Relaxed point defects in In2CaI4 (Pnma)

Each is one defect in a periodic cell, named by the atoms that it adds and removes. Nearby atoms may have rearranged, and its site needn't be the most stable one. Unless it was free, the lattice is the bulk crystal's, which may come from another functional.

Ca in place of one I atom (Ca13I47In24, charge +1), relaxed in r2SCAN:
84
Lattice="0 -13.9044 0 -14.119 0 0 0 0 -17.133" pbc="T T T"
I -3.922 -12.749 -16.991
I -4.021 -8.116 -16.973
I -4.002 -3.471 -16.95
In -6.627 -10.405 -15.764
In -6.602 -5.791 -15.841
In -6.605 -1.191 -15.758
In -11.877 -12.737 -15.717
In -11.875 -8.127 -15.689
In -11.83 -3.464 -15.649
I -0.655 -10.412 -15.473
I -0.642 -5.783 -15.476
I -0.644 -1.169 -15.475
Ca -2.382 -12.747 -14.258
Ca -2.438 -8.073 -14.29
I -8.206 -8.118 -14.186
I -8.21 -3.468 -14.173
Ca -2.421 -3.493 -14.243
I -8.208 -12.75 -14.121
I -4.407 -10.441 -13.312
I -4.451 -5.774 -13.291
I -4.397 -1.146 -13.287
I -11.525 -5.812 -12.42
I -11.523 -1.123 -12.367
I -11.559 -10.401 -12.297
I -1.223 -8.124 -11.473
I -1.054 -3.395 -11.472
Ca -9.648 -12.705 -11.403
I -1.116 -12.693 -11.406
Ca -9.552 -8.085 -11.41
Ca -9.604 -3.499 -11.413
In -4.477 -12.778 -10.442
I -7.691 -10.467 -10.351
In -4.544 -8.045 -10.403
I -7.73 -1.099 -10.355
I -7.759 -5.769 -10.274
In -4.897 -3.559 -10.136
In -13.702 -5.774 -10.018
In -13.299 -0.906 -9.727
In -12.975 -10.808 -9.451
I -11.048 -3.364 -8.671
I -10.97 -8.222 -8.646
I -3.098 -5.777 -8.481
I -3.109 -10.428 -8.443
I -3.039 -1.171 -8.434
In -0.502 -8.187 -7.707
In -1.066 -12.715 -7.518
In -9.065 -10.635 -7.54
In -9.019 -0.954 -7.523
In -0.505 -3.614 -7.389
I -6.428 -3.447 -6.957
I -6.344 -12.765 -6.945
I -6.465 -8.113 -6.907
In -9.565 -5.776 -6.806
Ca -11.664 -12.78 -6.749
Ca -4.625 -5.827 -5.758
Ca -4.64 -10.352 -5.712
I -12.924 -5.846 -5.694
Ca -4.594 -1.205 -5.713
I -13.169 -10.398 -5.548
I -13.209 -1.201 -5.514
I -2.692 -12.727 -4.781
I -2.633 -8.102 -4.804
I -2.647 -3.523 -4.77
I -9.836 -12.76 -4.08
I -9.668 -3.472 -3.853
I -9.667 -8.095 -3.849
I -5.933 -10.431 -2.917
Ca -11.645 -5.788 -2.876
I -5.901 -5.784 -2.937
I -5.927 -1.163 -2.935
Ca -11.616 -10.386 -2.841
Ca -11.625 -1.2 -2.822
I -13.424 -12.742 -1.673
I -13.438 -8.099 -1.675
I -13.439 -3.49 -1.668
In -2.296 -10.373 -1.557
In -2.445 -5.796 -1.633
In -2.256 -1.215 -1.507
In -7.558 -8.099 -1.314
In -7.544 -3.475 -1.314
In -7.177 -12.75 -1.099
I -10.059 -10.467 -0.178
I -10.064 -1.121 -0.163
I -10.128 -5.787 -0.145

Ca in place of one I atom (Ca13I47In24, charge +3), relaxed in r2SCAN:
84
Lattice="0 -13.9044 0 -14.119 0 0 0 0 -17.133" pbc="T T T"
I -4.124 -12.747 -17.012
I -4.035 -8.143 -17.024
I -4.037 -3.443 -17.017
Ca -12.97 -12.751 -16.803
In -6.533 -10.398 -15.886
In -6.535 -1.183 -15.883
In -6.66 -5.79 -15.769
I -0.647 -10.547 -15.567
In -11.892 -7.995 -15.631
In -11.892 -3.6 -15.634
I -0.701 -5.787 -15.539
I -0.644 -1.042 -15.55
In -11.177 -12.751 -14.298
Ca -2.61 -12.747 -14.287
I -8.315 -8.178 -14.302
Ca -2.508 -8.087 -14.308
Ca -2.512 -3.504 -14.301
I -8.316 -3.409 -14.3
I -8.215 -12.748 -13.995
I -4.484 -10.389 -13.354
I -4.485 -1.201 -13.355
I -4.474 -5.797 -13.333
I -11.467 -5.794 -12.485
I -11.41 -10.515 -12.192
I -11.415 -1.074 -12.184
I -1.134 -12.754 -11.576
I -1.053 -8.161 -11.603
I -1.058 -3.432 -11.593
Ca -9.472 -8.055 -11.423
Ca -9.476 -3.535 -11.423
Ca -9.333 -12.746 -11.025
I -7.66 -5.793 -10.288
In -4.68 -12.747 -10.161
I -7.616 -10.317 -10.185
I -7.621 -1.272 -10.186
In -4.701 -8.055 -10.131
In -4.705 -3.533 -10.131
In -13.589 -5.798 -9.951
In -13.792 -10.45 -9.765
In -13.796 -1.149 -9.759
I -11.073 -8.145 -8.76
I -11.075 -3.448 -8.764
I -11 -12.747 -8.473
I -3.043 -10.427 -8.49
I -3.044 -1.161 -8.491
I -2.969 -5.787 -8.443
In -0.521 -12.744 -7.301
In -0.458 -8.068 -7.308
In -0.459 -3.515 -7.302
In -9.369 -5.794 -7.152
In -9.189 -10.355 -7.1
In -9.182 -1.237 -7.106
I -6.405 -12.747 -6.962
I -6.343 -8.061 -6.958
I -6.345 -3.531 -6.956
Ca -4.611 -10.413 -5.825
Ca -4.614 -1.178 -5.824
I -12.939 -5.797 -5.701
Ca -4.544 -5.797 -5.749
I -13.16 -10.446 -5.589
I -13.17 -1.137 -5.581
I -2.679 -12.749 -4.796
I -2.633 -8.136 -4.735
I -2.639 -3.455 -4.735
I -9.443 -7.923 -3.951
I -9.865 -12.748 -3.853
I -9.444 -3.662 -3.94
Ca -11.418 -10.067 -3.178
Ca -11.418 -1.52 -3.179
I -5.961 -10.463 -2.997
I -5.966 -1.13 -2.995
Ca -11.603 -5.795 -2.925
I -5.85 -5.788 -2.889
In -2.792 -10.374 -1.921
In -2.796 -1.213 -1.924
I -13.432 -8.091 -1.808
I -13.437 -3.503 -1.811
In -2.221 -5.789 -1.631
In -7.669 -12.747 -1.321
In -7.43 -8.043 -1.291
In -7.433 -3.545 -1.276
I -10.648 -10.692 -0.231
I -10.118 -5.801 -0.186
I -10.638 -0.9 -0.234

Ca in place of one I atom (Ca13I47In24, charge -1, atomic moments summing to 0.9 μB), relaxed in r2SCAN:
84
Lattice="0 -13.9044 0 -14.119 0 0 0 0 -17.133" pbc="T T T"
I -3.961 -12.714 -16.991
I -4.001 -8.096 -17
I -4.016 -3.452 -17.047
In -6.455 -10.355 -15.892
In -6.557 -5.753 -15.927
In -6.498 -1.188 -15.899
In -12.042 -12.709 -15.635
In -11.957 -3.499 -15.497
I -0.633 -10.419 -15.405
I -0.616 -5.766 -15.406
I -0.66 -1.138 -15.44
In -11.823 -8.07 -15.324
I -8.006 -12.722 -14.259
I -8.042 -8.083 -14.256
Ca -2.411 -8.079 -14.292
Ca -2.458 -3.476 -14.35
Ca -2.422 -12.738 -14.245
I -8.062 -3.405 -14.224
I -4.464 -5.781 -13.407
I -4.456 -1.155 -13.374
I -4.428 -10.416 -13.348
I -11.419 -10.215 -12.588
I -11.405 -5.738 -12.509
I -11.502 -1.192 -12.478
Ca -9.614 -12.624 -11.709
I -1.288 -8.106 -11.47
Ca -9.434 -7.976 -11.515
I -1.346 -3.567 -11.525
Ca -9.481 -3.491 -11.493
I -1.24 -12.771 -11.372
I -7.706 -10.426 -10.381
In -4.446 -8.092 -10.401
I -7.569 -5.714 -10.419
In -4.529 -3.559 -10.402
I -7.78 -0.976 -10.389
In -4.416 -12.772 -10.329
In -13.163 -0.685 -9.67
In -11.573 -12.119 -9.202
In -13.462 -9.694 -8.757
I -10.757 -7.891 -8.703
I -10.828 -3.389 -8.696
In -14.092 -6.622 -8.616
In -0.055 -3.446 -8.621
I -3.063 -10.413 -8.375
I -3.198 -5.816 -8.395
I -3.092 -1.23 -8.362
In -9.483 -0.567 -7.844
In -9.214 -10.497 -7.613
In -1.048 -12.79 -7.486
I -6.441 -12.731 -6.93
I -6.558 -8.108 -6.919
I -6.578 -3.43 -6.902
In -9.589 -5.619 -6.488
Ca -11.7 -12.606 -6.122
Ca -4.747 -10.35 -5.738
Ca -4.812 -5.759 -5.743
Ca -4.772 -1.21 -5.722
I -12.832 -5.721 -5.607
I -13.166 -1.254 -5.474
I -13.317 -10.184 -5.344
I -2.817 -12.741 -4.74
I -2.852 -8.05 -4.685
I -2.839 -3.489 -4.675
I -9.802 -12.674 -3.708
I -9.753 -8.107 -3.696
I -9.744 -3.419 -3.68
I -6.014 -10.424 -2.906
I -6.09 -5.772 -2.909
I -6.03 -1.103 -2.898
Ca -11.75 -5.775 -2.761
Ca -11.75 -1.202 -2.693
Ca -11.759 -10.288 -2.624
In -2.606 -5.78 -1.967
In -2.568 -10.313 -1.84
In -2.576 -1.196 -1.837
I -13.527 -12.717 -1.628
I -13.586 -8.027 -1.585
I -13.566 -3.477 -1.611
In -7.663 -8.096 -1.198
In -7.664 -3.435 -1.18
In -7.396 -12.714 -1.022
I -10.154 -5.744 -0.081
I -10.151 -1.11 -0.066
I -10.141 -10.421 -0.026

Ca in place of one I atom (Ca13I47In24, charge -3), relaxed in r2SCAN:
84
Lattice="0 -13.9044 0 -14.119 0 0 0 0 -17.133" pbc="T T T"
I -3.984 -12.666 -17.08
I -3.983 -8.081 -17.082
I -4.005 -3.377 -17.069
In -6.517 -5.707 -15.997
In -6.525 -10.339 -15.93
In -6.546 -1.122 -15.925
In -11.959 -12.674 -15.453
I -0.678 -10.378 -15.468
I -0.636 -5.731 -15.403
In -11.931 -3.439 -15.379
I -0.661 -1.061 -15.408
In -11.735 -8.022 -15.287
I -8.047 -12.683 -14.273
Ca -2.503 -12.675 -14.318
I -8.08 -8.032 -14.317
Ca -2.461 -8.027 -14.329
I -8.058 -3.419 -14.298
Ca -2.464 -3.418 -14.347
I -4.503 -10.352 -13.457
I -4.497 -5.727 -13.492
I -4.488 -1.104 -13.437
I -11.383 -10.258 -12.642
I -11.381 -5.751 -12.583
I -11.415 -1.2 -12.614
Ca -9.567 -12.693 -11.566
I -1.387 -12.638 -11.47
I -1.393 -8.088 -11.518
Ca -9.417 -8.018 -11.526
Ca -9.455 -3.453 -11.534
I -1.351 -3.48 -11.536
I -7.566 -5.71 -10.498
In -4.617 -12.675 -10.352
I -7.626 -10.378 -10.449
I -7.67 -1.087 -10.437
In -4.628 -8.017 -10.259
In -4.557 -3.555 -10.346
In -12.8 -0.769 -9.12
In -11.098 -12.446 -8.882
In -13.073 -10.279 -8.82
I -10.858 -3.539 -8.768
I -10.738 -7.847 -8.739
In -14.027 -7.11 -8.724
In -0.08 -3.559 -8.551
I -3.23 -1.192 -8.478
I -3.271 -10.327 -8.43
I -3.145 -5.78 -8.382
In -0.888 -12.717 -8.321
In -9.381 -0.743 -7.556
In -9.239 -10.556 -7.449
I -6.477 -12.7 -6.88
I -6.492 -8.002 -6.899
I -6.516 -3.477 -6.878
In -9.574 -5.669 -6.533
Ca -12.048 -12.688 -5.949
Ca -4.752 -1.162 -5.781
Ca -4.757 -10.331 -5.72
Ca -4.722 -5.744 -5.729
I -12.792 -5.74 -5.592
I -13.352 -10.075 -5.289
I -13.327 -1.404 -5.294
I -2.836 -12.704 -4.749
I -2.814 -3.436 -4.656
I -2.853 -8.056 -4.576
I -9.87 -12.689 -3.731
I -9.735 -8.059 -3.668
I -9.74 -3.366 -3.672
I -6.137 -10.393 -2.941
I -6.086 -5.712 -2.912
I -6.036 -1.078 -2.942
Ca -11.735 -5.719 -2.769
Ca -11.748 -10.248 -2.646
Ca -11.78 -1.209 -2.632
In -2.613 -1.084 -2.016
In -2.581 -5.717 -1.917
In -2.312 -10.313 -1.77
I -13.53 -12.672 -1.623
I -13.564 -7.98 -1.562
I -13.585 -3.482 -1.555
In -7.628 -8.052 -1.201
In -7.668 -3.398 -1.189
In -7.442 -12.667 -1.076
I -10.141 -5.695 -0.094
I -10.147 -10.401 -0.033
I -10.191 -1.07 -0.009

Ca in place of one I atom (Ca13I47In24, charge +2, atomic moments summing to 0.3 μB), relaxed in r2SCAN:
84
Lattice="0 -13.9044 0 -14.119 0 0 0 0 -17.133" pbc="T T T"
I -3.951 -12.748 -17.013
I -3.996 -8.092 -16.963
I -3.988 -3.489 -16.953
In -6.576 -10.339 -15.836
In -6.621 -5.786 -15.81
In -6.556 -1.239 -15.802
In -11.87 -12.738 -15.729
In -11.841 -8.121 -15.681
In -11.804 -3.458 -15.641
I -0.645 -10.438 -15.484
I -0.616 -5.777 -15.456
I -0.644 -1.156 -15.47
Ca -2.432 -12.75 -14.306
Ca -2.384 -8.093 -14.303
Ca -2.403 -3.484 -14.267
I -8.109 -12.734 -14.209
I -8.188 -8.122 -14.174
I -8.195 -3.459 -14.152
I -4.394 -10.413 -13.312
I -4.395 -1.17 -13.281
I -4.373 -5.793 -13.238
I -11.515 -5.817 -12.398
I -11.501 -10.441 -12.336
I -11.504 -1.106 -12.347
Ca -9.524 -12.73 -11.548
I -1.167 -12.721 -11.467
I -1.085 -8.181 -11.455
I -1.022 -3.438 -11.467
Ca -9.527 -8.078 -11.402
Ca -9.592 -3.504 -11.403
In -4.521 -8.094 -10.472
In -4.547 -12.765 -10.433
I -7.694 -10.475 -10.33
I -7.722 -5.769 -10.258
I -7.728 -1.108 -10.323
In -4.926 -3.58 -10.219
In -13.531 -5.788 -9.886
In -13.583 -1.145 -9.87
In -13.472 -10.461 -9.799
I -11.015 -8.181 -8.671
I -11.064 -3.399 -8.673
I -3.123 -5.793 -8.485
I -3.063 -1.171 -8.463
I -3.06 -10.453 -8.444
In -1.026 -12.774 -7.515
In -8.981 -10.524 -7.444
In -0.621 -8.009 -7.391
In -8.994 -1.038 -7.435
In -0.599 -3.595 -7.35
I -6.464 -3.412 -6.956
I -6.357 -12.767 -6.95
I -6.504 -8.202 -6.912
In -9.578 -5.776 -6.818
Ca -11.575 -12.748 -6.592
Ca -4.695 -5.825 -5.783
Ca -4.614 -10.412 -5.715
I -12.983 -5.807 -5.654
Ca -4.589 -1.192 -5.714
I -13.164 -10.396 -5.537
I -13.177 -1.186 -5.518
I -2.662 -12.751 -4.789
I -2.655 -8.081 -4.818
I -2.669 -3.548 -4.809
I -9.801 -12.747 -3.991
I -9.686 -8.097 -3.859
I -9.686 -3.471 -3.865
I -5.901 -5.789 -2.953
I -5.927 -1.164 -2.95
I -5.909 -10.427 -2.928
Ca -11.637 -10.363 -2.802
Ca -11.636 -5.788 -2.847
Ca -11.636 -1.215 -2.789
I -13.42 -12.742 -1.674
I -13.451 -8.083 -1.665
I -13.443 -3.498 -1.657
In -2.415 -5.787 -1.615
In -2.284 -10.38 -1.521
In -2.235 -1.214 -1.483
In -7.553 -8.099 -1.338
In -7.544 -3.469 -1.33
In -7.216 -12.752 -1.126
I -10.057 -10.447 -0.167
I -10.052 -1.129 -0.158
I -10.105 -5.786 -0.136

Ca in place of one I atom (Ca13I47In24, charge -2, atomic moments summing to 0.4 μB), relaxed in r2SCAN:
84
Lattice="0 -13.9044 0 -14.119 0 0 0 0 -17.133" pbc="T T T"
I -10.163 -10.41 -17.121
I -3.98 -12.727 -16.971
I -3.996 -8.123 -17.025
I -4.022 -3.444 -17.044
In -6.53 -5.773 -15.953
In -6.477 -10.369 -15.887
In -6.511 -1.192 -15.884
In -12.053 -12.715 -15.571
In -11.97 -3.505 -15.477
I -0.643 -10.424 -15.397
I -0.653 -5.766 -15.417
I -0.664 -1.139 -15.408
In -11.852 -8.068 -15.302
I -8.011 -12.722 -14.266
I -8.048 -8.074 -14.272
Ca -2.442 -8.085 -14.29
Ca -2.483 -3.472 -14.329
Ca -2.437 -12.737 -14.212
I -8.057 -3.454 -14.248
I -4.452 -10.412 -13.359
I -4.487 -5.791 -13.43
I -4.466 -1.158 -13.354
I -11.408 -10.236 -12.605
I -11.459 -1.211 -12.582
I -11.411 -5.768 -12.518
Ca -9.593 -12.649 -11.658
I -1.327 -8.134 -11.483
Ca -9.423 -8.008 -11.513
I -1.352 -3.613 -11.525
Ca -9.489 -3.491 -11.513
I -1.245 -12.743 -11.355
I -7.711 -1.038 -10.469
I -7.629 -10.41 -10.436
I -7.588 -5.715 -10.433
In -4.478 -12.738 -10.276
In -4.479 -8.079 -10.289
In -4.556 -3.609 -10.317
In -13.024 -0.616 -9.657
In -11.477 -12.114 -9.157
In -13.999 -6.522 -8.776
In -13.383 -9.734 -8.717
I -10.697 -7.902 -8.688
I -10.872 -3.368 -8.74
In -0.129 -3.251 -8.597
I -3.084 -10.389 -8.369
I -3.146 -1.253 -8.414
I -3.11 -5.82 -8.343
In -9.654 -0.355 -8.085
In -0.926 -12.807 -7.704
In -9.196 -10.562 -7.626
I -6.428 -12.76 -6.94
I -6.482 -8.078 -6.923
I -6.534 -3.474 -6.904
In -9.593 -5.574 -6.547
Ca -11.723 -12.591 -6.079
Ca -4.744 -10.386 -5.741
Ca -4.76 -5.772 -5.713
Ca -4.756 -1.223 -5.737
I -12.804 -5.726 -5.628
I -13.224 -1.223 -5.405
I -13.364 -10.189 -5.28
I -2.824 -12.762 -4.73
I -2.849 -8.087 -4.615
I -2.807 -3.483 -4.642
I -9.759 -8.109 -3.688
I -9.752 -3.396 -3.668
I -9.82 -12.671 -3.65
I -6.028 -10.445 -2.908
I -6.097 -5.774 -2.902
I -6.031 -1.105 -2.903
Ca -11.743 -5.766 -2.782
Ca -11.764 -1.193 -2.665
Ca -11.77 -10.278 -2.597
In -2.593 -10.381 -1.884
In -2.574 -5.794 -1.899
In -2.624 -1.165 -1.912
I -13.533 -12.71 -1.591
I -13.591 -8.003 -1.575
I -13.567 -3.486 -1.602
In -7.679 -8.1 -1.193
In -7.674 -3.446 -1.172
In -7.421 -12.72 -1.012
I -10.155 -5.752 -0.096
I -10.179 -1.122 -0.028

Ca in place of one I atom (Ca13I47In24, charge -4, atomic moments summing to 0.4 μB), relaxed in r2SCAN:
84
Lattice="0 -13.9044 0 -14.119 0 0 0 0 -17.133" pbc="T T T"
I -3.982 -8.104 -17.101
I -4.018 -3.381 -17.083
In -6.511 -5.716 -16.002
In -6.576 -10.37 -15.914
In -6.61 -1.124 -15.91
I -0.678 -10.388 -15.467
I -0.659 -5.72 -15.391
In -11.912 -3.464 -15.427
I -0.671 -1.076 -15.411
In -11.884 -12.689 -15.339
In -11.717 -8.03 -15.263
Ca -2.544 -12.683 -14.373
I -8.096 -8.039 -14.325
Ca -2.467 -8.041 -14.335
I -8.065 -3.443 -14.29
Ca -2.499 -3.409 -14.344
I -8.107 -12.683 -14.244
I -4.527 -10.347 -13.492
I -4.498 -5.741 -13.519
I -4.532 -1.098 -13.473
I -11.317 -1.188 -12.728
I -11.365 -10.269 -12.641
I -11.371 -5.741 -12.537
Ca -9.567 -12.675 -11.455
I -1.489 -12.608 -11.548
I -1.376 -8.1 -11.536
Ca -9.404 -8.03 -11.507
Ca -9.431 -3.467 -11.472
I -1.421 -3.482 -11.532
I -7.517 -5.743 -10.562
I -7.59 -10.371 -10.469
I -7.668 -1.085 -10.443
In -4.574 -12.695 -10.228
In -4.543 -8.017 -10.213
In -4.542 -3.54 -10.202
In -12.568 -0.864 -9.459
In -11.332 -12.249 -8.9
In -13.863 -6.83 -8.83
I -10.643 -7.887 -8.704
In -13.454 -9.992 -8.602
I -10.626 -3.692 -8.619
In -14.04 -3.456 -8.629
In -0.419 -12.809 -8.511
I -3.242 -10.32 -8.416
I -3.172 -1.212 -8.435
I -3.034 -5.783 -8.309
In -9.632 -0.597 -7.656
In -9.284 -10.608 -7.47
I -6.453 -12.718 -6.889
I -6.475 -7.989 -6.93
I -6.514 -3.471 -6.894
In -9.462 -5.776 -6.491
Ca -12.397 -12.66 -5.958
Ca -4.732 -1.158 -5.788
Ca -4.761 -10.343 -5.746
Ca -4.729 -5.736 -5.735
I -12.786 -5.775 -5.607
I -13.391 -1.495 -5.245
I -13.473 -9.976 -5.137
I -2.844 -12.697 -4.666
I -2.842 -3.452 -4.609
I -2.898 -8.048 -4.536
I -10.01 -12.671 -3.849
I -9.738 -3.376 -3.673
I -9.752 -8.104 -3.619
I -6.191 -10.395 -2.977
I -6.075 -1.092 -2.961
I -6.117 -5.731 -2.925
Ca -11.723 -5.737 -2.787
Ca -11.779 -1.213 -2.667
Ca -11.773 -10.267 -2.606
In -2.574 -1.088 -2.023
In -2.585 -5.732 -1.896
In -2.271 -10.325 -1.826
I -13.551 -12.706 -1.608
I -13.548 -7.962 -1.502
I -13.55 -3.5 -1.536
In -7.615 -8.079 -1.179
In -7.659 -3.407 -1.195
In -7.427 -12.678 -1.105
I -10.127 -5.713 -0.099
I -3.996 -12.662 -0.015
I -10.155 -10.42 -0.017
I -10.196 -1.079 -0.037

Ca in place of one In atom (Ca13I48In23, charge +1), relaxed in r2SCAN:
84
Lattice="0 -13.9044 0 -14.119 0 0 0 0 -17.133" pbc="T T T"
I -4 -12.744 -16.997
I -10.37 -10.62 -17.01
I -3.936 -8.137 -17
I -3.934 -3.451 -17.006
I -10.367 -0.973 -17.019
Ca -12.477 -12.747 -16.051
In -6.57 -10.434 -15.809
In -6.545 -5.787 -15.799
In -6.572 -1.151 -15.803
In -11.806 -8.016 -15.511
I -0.671 -5.796 -15.469
In -11.857 -3.572 -15.545
I -0.565 -10.544 -15.414
I -0.562 -1.044 -15.4
Ca -2.558 -12.744 -14.261
Ca -2.459 -8.094 -14.286
Ca -2.465 -3.5 -14.29
I -8.176 -8.112 -14.205
I -8.162 -3.475 -14.192
I -7.927 -12.744 -14.048
I -4.39 -10.377 -13.31
I -4.405 -5.8 -13.308
I -4.392 -1.212 -13.317
I -11.477 -10.495 -12.469
I -11.475 -1.093 -12.466
I -11.505 -5.794 -12.431
I -1.154 -12.749 -11.52
I -1.105 -8.115 -11.533
I -1.103 -3.474 -11.54
Ca -9.505 -12.746 -11.406
Ca -9.555 -8.127 -11.443
Ca -9.555 -3.465 -11.444
I -7.76 -5.8 -10.26
I -7.746 -10.409 -10.224
I -7.749 -1.182 -10.22
In -4.772 -12.747 -10.084
In -4.774 -8.096 -10.06
In -4.781 -3.493 -10.059
In -13.639 -10.441 -9.912
In -13.647 -5.794 -9.888
In -13.639 -1.153 -9.916
I -11.044 -12.745 -8.7
I -11.082 -8.123 -8.734
I -11.072 -3.472 -8.734
I -3.027 -10.427 -8.443
I -3.019 -5.789 -8.401
I -3.032 -1.165 -8.449
In -0.376 -12.743 -7.258
In -0.407 -8.108 -7.231
In -0.406 -3.476 -7.231
In -9.339 -10.413 -7.058
In -9.33 -5.798 -7.116
In -9.332 -1.176 -7.062
I -6.38 -12.746 -6.924
I -6.359 -8.094 -6.892
I -6.365 -3.499 -6.892
Ca -4.587 -10.423 -5.777
Ca -4.592 -1.168 -5.779
Ca -4.558 -5.797 -5.701
I -12.943 -10.425 -5.581
I -12.926 -5.796 -5.601
I -12.948 -1.156 -5.587
I -2.646 -12.751 -4.78
I -2.618 -8.125 -4.711
I -2.627 -3.466 -4.717
I -9.626 -8.154 -3.756
I -9.621 -3.44 -3.756
I -9.667 -12.742 -3.716
I -5.901 -10.455 -2.961
I -5.909 -1.128 -2.963
I -5.928 -5.789 -2.905
Ca -11.619 -10.405 -2.78
Ca -11.582 -5.797 -2.813
Ca -11.617 -1.185 -2.788
In -2.596 -10.431 -1.855
In -2.607 -1.154 -1.871
I -13.588 -12.747 -1.815
I -13.42 -8.101 -1.632
I -13.427 -3.495 -1.637
In -2.188 -5.798 -1.544
In -7.456 -8.093 -1.259
In -7.533 -12.745 -1.21
In -7.467 -3.492 -1.244
I -10.053 -5.786 -0.101

In in place of one I atom (Ca12I47In25, charge +2), loosely relaxed in r2SCAN:
84
Lattice="0 -13.9044 0 -14.119 0 0 0 0 -17.133" pbc="T T T"
I -3.971 -12.756 -17.117
I -4.072 -8.202 -17.02
I -4.069 -3.392 -17.02
In -6.509 -5.79 -15.888
In -6.59 -10.325 -15.719
In -6.598 -1.258 -15.726
In -11.72 -12.742 -15.49
I -0.679 -10.431 -15.429
In -11.681 -8.111 -15.422
I -0.725 -5.792 -15.407
In -11.7 -3.464 -15.426
I -0.676 -1.166 -15.434
Ca -2.514 -12.75 -14.357
Ca -2.519 -8.089 -14.303
Ca -2.524 -3.506 -14.302
I -8.28 -12.747 -14.21
I -8.238 -8.093 -14.214
I -8.24 -3.491 -14.213
I -4.475 -10.442 -13.304
I -4.518 -5.803 -13.311
I -4.479 -1.153 -13.306
I -11.526 -10.414 -12.415
I -11.513 -5.794 -12.424
I -11.527 -1.17 -12.422
I -1.188 -12.751 -11.544
I -1.183 -8.104 -11.507
I -1.19 -3.486 -11.507
Ca -9.572 -12.746 -11.407
Ca -9.563 -8.119 -11.39
Ca -9.56 -3.468 -11.387
In -4.462 -12.748 -10.38
I -7.761 -10.436 -10.229
I -7.756 -5.798 -10.247
I -7.763 -1.151 -10.219
In -4.74 -8.085 -10.061
In -4.745 -3.499 -10.061
In -13.69 -10.407 -9.881
In -13.717 -5.796 -9.904
In -13.687 -1.191 -9.885
I -11.084 -12.747 -8.709
I -11.059 -8.112 -8.667
I -11.055 -3.482 -8.661
I -3.039 -10.432 -8.422
I -3.001 -5.792 -8.369
I -3.039 -1.154 -8.421
In -0.508 -12.745 -7.22
In -9.356 -10.377 -7.202
In -0.446 -8.125 -7.214
In -0.45 -3.461 -7.216
In -9.377 -1.206 -7.184
In -9.188 -5.795 -7.084
I -6.294 -12.741 -6.97
I -6.337 -8.12 -6.895
I -6.344 -3.472 -6.9
Ca -4.497 -10.399 -5.703
Ca -4.56 -5.795 -5.687
Ca -4.505 -1.188 -5.704
I -12.886 -10.481 -5.611
I -13.062 -5.794 -5.589
I -12.878 -1.096 -5.613
I -2.641 -12.747 -4.659
I -2.626 -3.465 -4.65
In -8.378 -12.732 -4.611
I -2.619 -8.128 -4.641
I -9.774 -8.086 -3.845
I -9.775 -3.497 -3.848
I -6.386 -10.597 -3.201
I -6.401 -0.978 -3.207
I -5.988 -5.792 -2.942
Ca -11.857 -10.168 -2.763
Ca -11.689 -5.794 -2.835
Ca -11.862 -1.42 -2.761
I -13.335 -12.745 -1.755
In -2.517 -5.8 -1.623
I -13.559 -7.969 -1.53
I -13.562 -3.623 -1.533
In -2.044 -10.401 -1.401
In -2.043 -1.195 -1.404
In -7.688 -8.095 -1.311
In -7.686 -3.484 -1.317
In -7.257 -12.734 -0.724
I -10.104 -10.481 -0.245
I -10.108 -1.105 -0.244
I -10.108 -5.784 -0.146

In in place of one I atom (Ca12I47In25, charge +4), relaxed in r2SCAN:
84
Lattice="0 -13.9044 0 -14.119 0 0 0 0 -17.133" pbc="T T T"
I -4.301 -8.441 -17.023
I -4.259 -3.188 -17.028
In -6.384 -5.795 -16.038
In -11.875 -12.74 -15.681
In -6.617 -10.662 -15.558
In -11.904 -8.162 -15.568
In -6.627 -0.969 -15.576
I -0.653 -10.349 -15.507
I -0.793 -5.806 -15.496
In -11.935 -3.444 -15.534
I -0.644 -1.236 -15.496
Ca -2.303 -12.749 -14.36
I -8.022 -8.424 -14.399
Ca -2.594 -8.086 -14.39
Ca -2.578 -3.517 -14.373
I -8.013 -3.203 -14.372
I -8.282 -12.756 -14.082
I -4.516 -10.598 -13.454
I -4.506 -1.01 -13.469
I -4.565 -5.803 -13.41
I -11.288 -5.818 -12.619
I -11.495 -10.438 -12.44
I -11.497 -1.173 -12.439
I -1.34 -8.199 -11.57
I -1.286 -3.443 -11.569
I -1.271 -12.76 -11.484
Ca -9.49 -8.181 -11.447
Ca -9.498 -3.442 -11.449
Ca -9.634 -12.757 -11.277
I -7.73 -5.811 -10.293
In -4.508 -12.748 -10.179
I -7.755 -10.474 -10.181
In -13.759 -5.839 -10.159
I -7.771 -1.141 -10.176
In -13.689 -10.392 -9.934
In -4.779 -8.104 -9.91
In -4.837 -3.468 -9.887
In -13.688 -1.23 -9.928
I -11.064 -8.116 -8.753
I -11.085 -3.511 -8.77
I -11.172 -12.755 -8.648
I -3.011 -5.783 -8.353
I -3.046 -10.451 -8.293
I -3.066 -1.135 -8.278
In -0.508 -12.753 -7.189
In -9.442 -10.355 -7.199
In -0.423 -8.116 -7.238
In -0.441 -3.458 -7.224
In -9.487 -1.266 -7.163
In -9.337 -5.807 -7.092
I -6.384 -8.175 -6.782
I -6.392 -3.407 -6.774
I -6.373 -12.741 -6.747
I -12.97 -5.79 -5.65
Ca -4.621 -5.794 -5.698
I -12.904 -10.45 -5.587
Ca -4.513 -10.417 -5.568
Ca -4.533 -1.161 -5.554
I -12.885 -1.139 -5.572
I -2.633 -8.071 -4.593
I -2.657 -3.504 -4.578
I -2.635 -12.75 -4.528
In -8.499 -12.621 -4.463
I -9.684 -8.143 -3.892
I -9.685 -3.44 -3.868
Ca -11.574 -5.796 -2.904
I -6.025 -5.786 -2.929
I -6.354 -10.718 -2.847
Ca -11.763 -10.203 -2.773
I -6.43 -0.789 -2.844
Ca -11.772 -1.398 -2.745
I -13.321 -12.747 -1.776
In -1.892 -10.151 -1.704
In -2.9 -5.812 -1.684
In -1.88 -1.444 -1.693
I -13.45 -7.949 -1.585
I -13.465 -3.656 -1.579
In -7.841 -8.041 -1.219
In -7.833 -3.519 -1.211
In -6.234 -12.742 -0.519
I -10.023 -10.572 -0.269
I -3.401 -12.748 -0.205
I -10.07 -1.068 -0.208
I -10.119 -5.779 -0.112
